Relaxed surfaces of BiWMo2Nb4 (Pmmm)

Miller indices refer to the conventional cell with roughly a = 5.2 Å, b = 5.3 Å, c = 5.3 Å. A slab's termination, or an adsorbate's site, needn't be the most stable one. Unless it was free, the lattice is the bulk crystal's, which may come from another functional.

A (010) slab (3 Bi, 6 Mo, 12 Nb and 3 W atoms), relaxed in r2SCAN with the first 8 atoms held:
24
Lattice="5.2258 0 0 0 5.2318 0 0 0 29.0613" pbc="T T F"
Nb 2.613 0 12.598
Nb 0 1.36 13.86
W 2.613 2.616 13.86
Nb 0 3.872 13.86
Nb 2.613 0 15.121
Bi 0 0 16.463
Mo 1.369 2.616 16.463
Mo 3.856 2.616 16.463
Nb 2.613 0 7.473
W 2.613 2.616 8.596
Nb 0 1.352 8.697
Nb 0 3.88 8.697
Nb 2.613 0 9.909
Bi 0 0 11.26
Mo 1.379 2.616 11.265
Mo 3.847 2.616 11.265
Nb 2.613 0 17.845
W 2.613 2.616 18.961
Nb 0 1.328 19.122
Nb 0 3.904 19.122
Nb 2.613 0 20.474
Mo 1.399 2.616 21.319
Mo 3.827 2.616 21.319
Bi 0 0 22.022

A (001) slab (3 Bi, 6 Mo, 12 Nb and 3 W atoms), relaxed in r2SCAN with the first 8 atoms held:
24
Lattice="5.2258 0 0 0 5.2079 0 0 0 29.1154" pbc="T T F"
Bi 0 0 12.622
Nb 2.613 1.342 12.622
Nb 2.613 3.866 12.622
Nb 0 2.604 13.982
Mo 1.369 0 15.238
Mo 3.856 0 15.238
W 2.613 2.604 15.238
Nb 0 2.604 16.494
Bi 0 0 7.046
Nb 2.613 1.32 7.714
Nb 2.613 3.888 7.714
Nb 0 2.604 8.644
Mo 1.297 0 9.968
Mo 3.929 0 9.968
W 2.613 2.604 10.082
Nb 0 2.604 11.214
Bi 0 0 17.826
Nb 2.613 1.346 17.87
Nb 2.613 3.861 17.87
Nb 0 2.604 19.224
Mo 1.35 0 20.373
Mo 3.875 0 20.373
W 2.613 2.604 20.573
Nb 0 2.604 21.659

A (100) slab (3 Bi, 6 Mo, 12 Nb and 3 W atoms), relaxed in r2SCAN with the first 8 atoms held:
24
Lattice="5.2318 0 0 0 5.2079 0 0 0 29.088" pbc="T T F"
Bi 0 0 12.616
Nb 1.36 2.604 12.616
Nb 3.872 2.604 12.616
Mo 2.616 0 13.985
Nb 0 1.342 15.229
W 2.616 2.604 15.229
Nb 0 3.866 15.229
Mo 2.616 0 16.472
Bi 0 0 7.013
Nb 1.357 2.604 7.66
Nb 3.875 2.604 7.66
Mo 2.616 0 8.722
Nb 0 1.318 9.937
Nb 0 3.89 9.937
W 2.616 2.604 10.083
Mo 2.616 0 11.155
Bi 0 0 17.855
Nb 1.359 2.604 17.874
Nb 3.873 2.604 17.874
Mo 2.616 0 19.191
Nb 0 1.325 20.464
Nb 0 3.883 20.464
W 2.616 2.604 20.552
Mo 2.616 0 21.499

A (101) slab (6 Bi, 12 Mo, 24 Nb and 6 W atoms), relaxed in r2SCAN:
48
Lattice="5.2079 0 0 0 14.7893 0 0 0 25.872" pbc="T T F"
Nb 1.201 13.461 7.534
Nb 4.007 13.461 7.534
Nb 2.604 2.333 8.425
Nb 2.604 9.514 8.456
Mo 0 0.987 8.603
Mo 0 8.253 8.727
Bi 0 3.916 8.853
Bi 0 11.113 8.871
W 2.604 0.017 9.341
W 2.604 7.279 9.267
Nb 2.604 11.994 10.092
Nb 2.604 4.585 10.186
Mo 0 6.503 10.195
Mo 0 13.896 10.178
Nb 1.319 1.953 11.095
Nb 3.889 1.953 11.095
Nb 1.325 9.308 11.125
Nb 3.883 9.308 11.125
Mo 0 4.498 12.04
Nb 2.604 6.437 11.975
Mo 0 11.906 11.997
Nb 2.604 13.758 11.956
Bi 0 0.006 12.908
W 2.604 3.706 12.936
W 2.604 11.1 12.936
Bi 0 7.406 12.964
Mo 0 2.914 13.832
Nb 2.604 0.975 13.897
Nb 2.604 8.443 13.916
Mo 0 10.295 13.875
Nb 1.325 12.893 14.747
Nb 3.883 12.893 14.747
Nb 1.319 5.459 14.777
Nb 3.889 5.459 14.777
Mo 0 0.909 15.677
Nb 2.604 2.826 15.686
Mo 0 8.305 15.694
Nb 2.604 10.207 15.78
W 2.604 7.395 16.531
W 2.604 0.132 16.605
Bi 0 3.495 17.019
Bi 0 11.088 17.001
Mo 0 13.948 17.145
Mo 0 6.425 17.269
Nb 2.604 5.079 17.447
Nb 2.604 12.687 17.416
Nb 1.201 8.74 18.338
Nb 4.007 8.74 18.338
